Relaxed structures: F-43m GaP(110) on Pca21 Bi2MoO6(120)

5 cells of GaP(110) on 1 of Bi2MoO6(120), with [001] along [001]; the film is strained by +1.7% and +0.7% in the plane and −0.4% along its normal. The learned potential PET-MAD placed the film on the substrate, for up to three pairs of terminations. DFT then relaxed up to 6 Å on each side of the interface, with the rest of the substrate held and the rest of the film rigid, and the same atoms of each slab alone.

The interface (32 Bi, 50 Ga, 16 Mo, 96 O and 50 P atoms), relaxed in r2SCAN+rVV10:
244
Lattice="5.4732 0 0 0 19.5393 0 0 0 51.84" pbc="T T F"
O 0.156 5.179 6.554
O 3.651 7.038 7.098
Mo 5.077 6.279 7.737
O 0.628 7.691 8.252
O 0.793 13.963 8.412
Bi 0.195 2.268 8.546
O 1.781 5.245 8.726
Bi 2.814 11.96 8.724
O 3.595 3.028 8.815
O 1.574 0.433 8.912
O 1.47 10.358 8.894
O 4.472 0.548 9.033
Bi 2.615 8.443 9.013
O 4.085 10.295 8.98
O 4.462 5.443 9.289
O 4.035 15.301 9.327
Bi 0.206 18.336 9.272
Mo 2.772 4.371 9.803
Mo 5.345 14.275 9.848
O 1.313 3.134 10.343
O 4.475 12.756 10.427
O 1.829 12.81 10.602
Bi 2.801 0.66 10.66
Bi 5.444 10.233 10.675
O 1.533 8.384 10.999
O 1.622 18.218 10.981
O 4.364 18.231 11.022
O 4.279 8.361 11.063
O 0.659 15.278 11.14
O 4.126 3.127 11.299
O 2.785 5.421 11.283
O 0.519 1.037 11.597
Bi 0.1 6.636 11.559
Bi 2.857 16.432 11.592
O 3.263 10.809 11.656
Mo 2.788 12.482 12.117
Mo 0.075 2.747 12.245
O 3.452 14.115 12.625
O 0.578 4.409 12.799
Bi 2.802 8.713 12.801
Bi 0.033 18.65 12.859
O 0.512 9.777 13.2
O 1.467 12.21 13.237
O 3.339 19.484 13.241
O 2.032 2.37 13.306
O 1.545 6.947 13.325
O 4.35 16.717 13.339
O 4.282 6.89 13.409
O 1.613 16.672 13.404
O 4.769 2.103 13.702
Bi 2.755 5.149 13.685
Bi 0.076 14.911 13.702
O 4.203 11.834 13.793
Mo 2.839 1.269 14.444
Mo 0.102 11.001 14.534
O 1.467 0.436 15.186
Bi 0.018 7.121 15.294
O 2.032 10.167 15.276
Bi 2.813 16.898 15.276
O 1.545 5.38 15.569
O 1.613 15.092 15.64
O 4.35 15.137 15.574
O 4.203 0.06 15.742
O 4.282 5.323 15.653
O 4.769 9.899 15.672
O 0.602 12.325 15.737
O 3.249 2.493 15.779
O 0.602 17.612 16.009
Bi 0.018 3.487 16.14
O 3.249 7.827 16.083
Bi 2.813 13.271 16.127
Mo 2.839 9.52 16.722
Mo 0.102 19.221 16.79
O 0.512 1.376 17.43
Bi 2.755 5.715 17.372
Bi 0.076 15.471 17.386
O 3.339 11.13 17.503
O 0.512 6.71 17.734
O 1.467 9.142 17.771
O 3.339 16.417 17.776
O 2.032 18.842 17.841
O 4.282 3.823 17.943
O 1.545 3.879 17.859
O 1.613 13.605 17.938
O 4.35 13.649 17.873
Bi 2.755 2.081 18.219
Bi 0.076 11.844 18.236
O 4.769 18.575 18.236
O 4.203 8.766 18.327
Mo 2.839 17.741 18.979
Mo 0.102 7.933 19.068
O 1.467 16.908 19.72
Bi 0.018 4.054 19.828
O 2.032 7.099 19.811
Bi 2.813 13.831 19.81
O 1.545 2.312 20.104
O 4.35 12.069 20.109
O 4.266 2.252 20.168
O 4.74 6.852 20.192
O 1.595 12.052 20.195
O 4.186 16.446 20.225
O 0.61 9.281 20.267
O 3.299 18.982 20.28
Bi 0.014 0.465 20.64
O 3.291 4.742 20.604
Bi 2.687 10.089 20.664
O 0.778 14.638 20.93
Mo 2.868 6.434 21.265
Mo 0.07 16.27 21.341
O 0.51 17.954 21.842
Bi 2.792 2.668 21.875
Bi 0.088 12.342 21.912
O 3.216 8.133 21.98
O 0.312 3.6 22.225
O 1.43 5.944 22.218
O 3.39 13.488 22.392
O 1.58 0.837 22.524
O 4.329 0.815 22.503
O 1.588 10.542 22.49
O 4.312 10.592 22.606
O 4.214 5.876 22.821
Bi 2.826 18.485 22.753
O 4.593 15.941 22.886
Bi 5.277 8.668 23.026
O 1.834 16.062 23.188
Mo 0.169 4.934 23.456
Mo 2.696 14.514 23.711
O 1.859 3.689 24.245
O 1.365 13.533 24.249
Bi 0.158 0.73 24.288
Bi 2.745 10.674 24.292
O 1.452 18.524 24.458
O 4.309 18.498 24.495
O 4.484 3.929 24.634
O 0.78 6.209 24.718
O 3.886 8.896 24.654
Bi 0.134 16.812 24.735
O 1.229 9.189 24.824
O 3.692 14.745 25.123
Mo 2.967 3.615 25.644
Bi 2.206 7.486 25.646
O 3.518 1.953 26.231
O 3.215 5.184 26.599
O 1.252 3.359 26.712
P 0.412 11.485 27.566
P 0.325 19.232 27.639
P 0.392 15.381 27.703
P 0.288 7.528 27.768
Ga 4.412 1.58 27.895
P 0.336 3.53 27.972
Ga 4.499 5.512 27.961
Ga 4.734 9.579 28.171
Ga 4.728 13.422 28.168
Ga 4.691 17.309 28.283
Ga 1.61 11.45 29.645
Ga 1.639 7.492 29.723
P 2.975 9.487 29.705
P 2.991 13.392 29.723
Ga 1.635 15.351 29.71
Ga 1.566 19.288 29.661
P 2.978 1.652 29.758
P 3.03 5.569 29.804
P 2.939 17.325 29.779
Ga 1.685 3.62 29.862
P 0.277 11.442 31.629
Ga 4.371 1.637 31.665
P 0.235 3.616 31.702
Ga 4.4 5.597 31.701
P 0.274 7.549 31.659
Ga 4.376 9.499 31.659
Ga 4.381 13.389 31.667
P 0.263 15.342 31.654
Ga 4.377 17.303 31.681
P 0.267 19.245 31.654
P 2.992 1.669 33.579
Ga 1.638 3.623 33.578
P 2.992 5.577 33.579
Ga 1.638 7.531 33.578
P 2.992 9.485 33.579
Ga 1.638 11.439 33.578
P 2.992 13.393 33.579
Ga 1.638 15.347 33.578
P 2.992 17.301 33.579
Ga 1.638 19.255 33.578
Ga 4.375 1.669 35.492
P 0.255 3.623 35.492
Ga 4.375 5.577 35.492
P 0.255 7.531 35.492
Ga 4.375 9.485 35.492
P 0.255 11.439 35.492
Ga 4.375 13.393 35.492
P 0.255 15.347 35.492
Ga 4.375 17.301 35.492
P 0.255 19.255 35.492
P 2.992 1.669 37.406
Ga 1.638 3.623 37.406
P 2.992 5.577 37.406
Ga 1.638 7.531 37.406
P 2.992 9.485 37.406
Ga 1.638 11.439 37.406
P 2.992 13.393 37.406
Ga 1.638 15.347 37.406
P 2.992 17.301 37.406
Ga 1.638 19.255 37.406
Ga 4.375 1.669 39.32
P 0.255 3.623 39.32
Ga 4.375 5.577 39.32
P 0.255 7.531 39.32
Ga 4.375 9.485 39.32
P 0.255 11.439 39.32
Ga 4.375 13.393 39.32
P 0.255 15.347 39.32
Ga 4.375 17.301 39.32
P 0.255 19.255 39.32
P 3.014 1.67 41.244
Ga 1.651 3.623 41.21
P 3.014 5.577 41.244
Ga 1.651 7.531 41.21
P 3.014 9.485 41.244
Ga 1.651 11.439 41.21
P 3.014 13.393 41.244
Ga 1.651 15.347 41.21
P 3.014 17.301 41.244
Ga 1.651 19.255 41.21
P 0.254 3.621 43.136
P 0.254 7.529 43.136
P 0.254 11.437 43.136
P 0.254 15.345 43.136
P 0.254 19.253 43.136
Ga 4.376 1.667 43.209
Ga 4.376 5.575 43.209
Ga 4.376 9.483 43.209
Ga 4.376 13.391 43.209
Ga 4.376 17.299 43.209
Ga 2.019 3.619 44.653
Ga 2.019 7.527 44.653
Ga 2.019 11.435 44.653
Ga 2.019 15.343 44.653
Ga 2.019 19.251 44.653
P 3.145 1.664 45.24
P 3.145 5.572 45.24
P 3.145 9.48 45.24
P 3.145 13.388 45.24
P 3.145 17.296 45.24

The strained slab of F-43m GaP(110) alone (50 Ga and 50 P atoms), relaxed in r2SCAN+rVV10:
100
Lattice="5.4732 0 0 0 19.5393 0 0 0 30.72" pbc="T T F"
P 0.535 3.583 6.571
P 0.535 7.492 6.572
P 0.536 11.399 6.572
P 0.536 15.307 6.571
P 0.535 19.216 6.571
Ga 4.885 1.63 7.159
Ga 4.886 5.538 7.16
Ga 4.886 9.446 7.16
Ga 4.886 13.354 7.16
Ga 4.886 17.262 7.16
Ga 1.774 3.583 8.598
Ga 1.774 7.492 8.598
Ga 1.774 11.399 8.598
Ga 1.774 15.307 8.598
Ga 1.773 19.215 8.598
P 3.121 1.629 8.675
P 3.121 5.537 8.675
P 3.122 9.444 8.676
P 3.122 13.352 8.676
P 3.122 17.26 8.675
Ga 4.524 1.628 10.596
P 0.411 3.582 10.564
Ga 4.525 5.536 10.597
P 0.412 7.489 10.565
Ga 4.524 9.443 10.597
P 0.412 11.396 10.564
Ga 4.525 13.35 10.597
P 0.412 15.305 10.563
Ga 4.525 17.259 10.597
P 0.412 19.213 10.564
P 3.127 1.623 12.487
Ga 1.774 3.576 12.487
P 3.127 5.53 12.487
Ga 1.774 7.484 12.487
P 3.127 9.438 12.487
Ga 1.774 11.392 12.487
P 3.127 13.346 12.487
Ga 1.774 15.3 12.487
P 3.127 17.254 12.487
Ga 1.774 19.208 12.487
Ga 4.51 1.622 14.401
P 0.39 3.576 14.401
Ga 4.51 5.53 14.401
P 0.39 7.484 14.401
Ga 4.51 9.438 14.401
P 0.39 11.392 14.401
Ga 4.51 13.346 14.401
P 0.39 15.3 14.401
Ga 4.51 17.254 14.401
P 0.39 19.208 14.401
P 3.127 1.623 16.315
Ga 1.774 3.576 16.315
P 3.127 5.53 16.315
Ga 1.774 7.484 16.315
P 3.127 9.438 16.315
Ga 1.774 11.392 16.315
P 3.127 13.346 16.315
Ga 1.774 15.3 16.315
P 3.127 17.254 16.315
Ga 1.774 19.208 16.315
Ga 4.51 1.622 18.228
P 0.39 3.576 18.229
Ga 4.51 5.53 18.228
P 0.39 7.484 18.229
Ga 4.51 9.438 18.228
P 0.39 11.392 18.229
Ga 4.51 13.346 18.228
P 0.39 15.3 18.229
Ga 4.51 17.254 18.228
P 0.39 19.208 18.229
Ga 1.787 3.577 20.119
Ga 1.787 7.484 20.119
Ga 1.787 11.392 20.119
Ga 1.787 15.3 20.119
Ga 1.787 19.208 20.119
P 3.15 1.623 20.153
P 3.15 5.531 20.153
P 3.15 9.438 20.153
P 3.15 13.346 20.153
P 3.15 17.254 20.153
P 0.39 3.574 22.044
P 0.39 7.482 22.044
P 0.39 11.39 22.044
P 0.39 15.298 22.044
P 0.39 19.206 22.044
Ga 4.512 1.621 22.117
Ga 4.512 5.528 22.117
Ga 4.512 9.436 22.117
Ga 4.512 13.344 22.117
Ga 4.512 17.252 22.117
Ga 2.155 3.572 23.562
Ga 2.155 7.48 23.562
Ga 2.155 11.388 23.562
Ga 2.155 15.296 23.562
Ga 2.155 19.204 23.562
P 3.28 1.617 24.149
P 3.28 5.525 24.149
P 3.28 9.433 24.149
P 3.28 13.341 24.149
P 3.28 17.249 24.149

The interface (32 Bi, 50 Ga, 16 Mo, 96 O and 50 P atoms), relaxed in r2SCAN+rVV10:
244
Lattice="5.4732 0 0 0 19.5393 0 0 0 51.84" pbc="T T F"
O 0.053 4.756 6.575
O 3.949 7.05 6.769
Bi 0.393 9.632 7.24
Mo 5.235 6.16 7.508
O 0.997 7.616 7.487
O 0.563 13.895 8.448
Bi 0.252 2.236 8.464
O 3.712 3.267 8.719
O 1.814 5.393 8.66
O 1.804 10.002 8.654
O 4.542 9.585 8.824
O 1.604 0.465 8.892
O 4.474 0.601 8.977
O 4.536 5.757 9.133
Bi 2.831 8.184 9.229
Bi 0.222 18.354 9.241
O 3.888 15.178 9.54
Mo 2.758 4.421 9.743
Mo 5.296 14.213 9.946
O 1.367 3.258 10.239
Bi 2.857 0.572 10.689
O 1.827 13.014 10.683
Bi 5.406 10.252 10.796
O 4.615 12.747 10.806
O 1.609 18.23 10.941
O 1.493 8.42 11.027
O 4.365 18.286 10.957
O 4.227 8.393 11.146
O 0.664 15.398 11.107
O 2.952 5.499 11.184
O 4.144 3.149 11.26
O 0.559 1.127 11.521
Bi 2.798 16.29 11.538
Bi 0.072 6.602 11.621
O 3.229 10.775 11.577
Mo 2.772 12.544 12.033
Mo 0.07 2.737 12.234
O 0.607 4.431 12.746
O 3.346 14.204 12.683
Bi 2.738 8.821 12.847
Bi 0.043 18.538 12.835
O 0.512 9.777 13.183
O 1.467 12.21 13.22
O 3.339 19.484 13.225
O 2.032 2.37 13.29
O 1.545 6.947 13.309
O 4.35 16.717 13.322
O 4.282 6.89 13.392
O 1.613 16.672 13.387
O 4.769 2.103 13.685
Bi 2.755 5.149 13.668
Bi 0.076 14.911 13.686
O 4.203 11.834 13.776
Mo 2.839 1.269 14.428
Mo 0.102 11.001 14.517
O 1.467 0.436 15.169
Bi 0.018 7.121 15.277
O 2.032 10.167 15.26
Bi 2.813 16.898 15.26
O 4.282 5.323 15.637
O 1.545 5.38 15.553
O 1.613 15.092 15.623
O 4.35 15.137 15.558
O 4.203 0.06 15.725
O 4.769 9.899 15.655
O 0.602 12.325 15.72
O 3.249 2.493 15.762
O 0.602 17.612 15.993
Bi 0.018 3.487 16.123
O 3.249 7.827 16.066
Bi 2.813 13.271 16.11
Mo 2.839 9.52 16.706
Mo 0.102 19.221 16.774
O 0.512 1.376 17.413
Bi 2.755 5.715 17.356
Bi 0.076 15.471 17.369
O 3.339 11.13 17.487
O 0.512 6.71 17.717
O 1.545 3.879 17.843
O 1.467 9.142 17.754
O 3.339 16.417 17.759
O 2.032 18.842 17.824
O 4.282 3.823 17.927
O 1.613 13.605 17.922
O 4.35 13.649 17.856
Bi 2.755 2.081 18.202
Bi 0.076 11.844 18.22
O 4.769 18.575 18.22
O 4.203 8.766 18.31
Mo 2.839 17.741 18.962
Mo 0.102 7.933 19.051
O 1.467 16.908 19.703
Bi 0.018 4.054 19.811
O 2.032 7.099 19.794
Bi 2.813 13.831 19.794
O 1.545 2.312 20.087
O 4.35 12.069 20.092
O 4.286 2.243 20.171
O 4.737 6.846 20.173
O 0.614 9.273 20.244
O 1.625 12.028 20.174
O 4.165 16.515 20.191
O 3.274 19.002 20.266
O 0.572 14.518 20.539
Bi 0.011 0.382 20.648
O 3.296 4.739 20.639
Bi 2.706 10.112 20.648
Mo 2.888 6.455 21.244
Mo 0.023 16.149 21.314
O 0.426 17.869 21.825
Bi 2.78 2.607 21.859
Bi 0.079 12.436 21.866
O 3.258 8.11 22.002
O 0.472 3.627 22.232
O 1.453 6.007 22.224
O 1.928 15.775 22.374
O 1.589 0.746 22.476
O 4.357 0.692 22.497
O 1.587 10.557 22.468
O 4.329 10.625 22.543
O 4.621 15.557 22.684
Bi 2.743 18.435 22.654
O 4.261 5.83 22.848
O 3.389 13.247 22.814
Bi 5.366 8.757 23.013
Mo 0.243 4.959 23.447
Mo 2.591 14.68 23.608
Bi 2.813 10.789 24.222
Bi 0.073 0.494 24.34
O 2.057 3.766 24.256
O 1.219 13.872 24.261
O 1.29 18.252 24.383
O 4.672 3.847 24.629
O 0.812 6.224 24.718
O 4.004 9.05 24.673
O 3.865 18.726 24.671
O 1.337 9.213 24.766
O 3.215 15.67 25.002
Bi 2.353 7.522 25.508
Mo 3.148 3.662 25.654
Bi 2.635 17.56 26
O 3.66 2.01 26.289
O 3.484 5.241 26.541
O 1.464 3.516 26.714
P 0.701 11.579 27.546
P 0.661 15.496 27.613
P 0.557 7.616 27.73
P 0.612 19.352 27.672
Ga 4.668 1.69 27.9
Ga 4.732 5.62 27.931
P 0.561 3.644 27.989
Ga 4.817 17.399 28.01
Ga 5.004 9.678 28.121
Ga 5.029 13.531 28.14
Ga 1.906 11.558 29.624
Ga 1.878 15.481 29.64
Ga 1.903 7.598 29.697
P 3.253 9.582 29.672
P 3.267 13.512 29.682
Ga 1.85 19.357 29.678
P 3.246 1.742 29.764
P 3.28 5.671 29.778
P 3.241 17.418 29.759
Ga 1.951 3.707 29.855
P 0.54 7.65 31.632
Ga 4.649 9.603 31.636
P 0.551 11.544 31.6
Ga 4.649 13.498 31.636
P 0.54 15.442 31.618
P 0.527 19.336 31.642
Ga 4.649 1.734 31.655
P 0.501 3.719 31.688
Ga 4.665 5.698 31.674
Ga 4.64 17.389 31.651
P 3.262 1.769 33.556
Ga 1.908 3.723 33.556
P 3.262 5.677 33.556
Ga 1.908 7.63 33.556
P 3.262 9.585 33.556
Ga 1.908 11.538 33.556
P 3.262 13.492 33.556
Ga 1.908 15.446 33.556
P 3.262 17.4 33.556
Ga 1.908 19.354 33.556
Ga 4.645 1.769 35.469
P 0.525 3.723 35.469
Ga 4.645 5.676 35.469
P 0.525 7.631 35.469
Ga 4.645 9.584 35.469
P 0.525 11.539 35.469
Ga 4.645 13.492 35.469
P 0.525 15.446 35.469
Ga 4.645 17.4 35.469
P 0.525 19.354 35.469
P 3.262 1.769 37.383
Ga 1.908 3.723 37.383
P 3.262 5.677 37.383
Ga 1.908 7.63 37.383
P 3.262 9.585 37.383
Ga 1.908 11.538 37.383
P 3.262 13.492 37.383
Ga 1.908 15.446 37.383
P 3.262 17.4 37.383
Ga 1.908 19.354 37.383
Ga 4.645 1.769 39.297
P 0.525 3.723 39.297
Ga 4.645 5.676 39.297
P 0.525 7.631 39.297
Ga 4.645 9.584 39.297
P 0.525 11.539 39.297
Ga 4.645 13.492 39.297
P 0.525 15.446 39.297
Ga 4.645 17.4 39.297
P 0.525 19.354 39.297
P 3.284 1.769 41.221
Ga 1.921 3.723 41.187
P 3.284 5.677 41.221
Ga 1.921 7.631 41.187
P 3.284 9.585 41.221
Ga 1.921 11.539 41.187
P 3.284 13.493 41.221
Ga 1.921 15.447 41.187
P 3.284 17.401 41.221
Ga 1.921 19.354 41.187
P 0.524 3.721 43.113
P 0.524 7.629 43.113
P 0.524 11.537 43.113
P 0.524 15.444 43.113
P 0.524 19.352 43.113
Ga 4.646 1.767 43.186
Ga 4.646 5.675 43.186
Ga 4.646 9.582 43.186
Ga 4.646 13.49 43.186
Ga 4.646 17.398 43.186
Ga 2.289 3.719 44.63
Ga 2.289 7.627 44.63
Ga 2.289 11.534 44.63
Ga 2.289 15.442 44.63
Ga 2.289 19.35 44.63
P 3.415 1.764 45.217
P 3.415 5.672 45.217
P 3.415 9.579 45.217
P 3.415 13.487 45.217
P 3.415 17.395 45.217
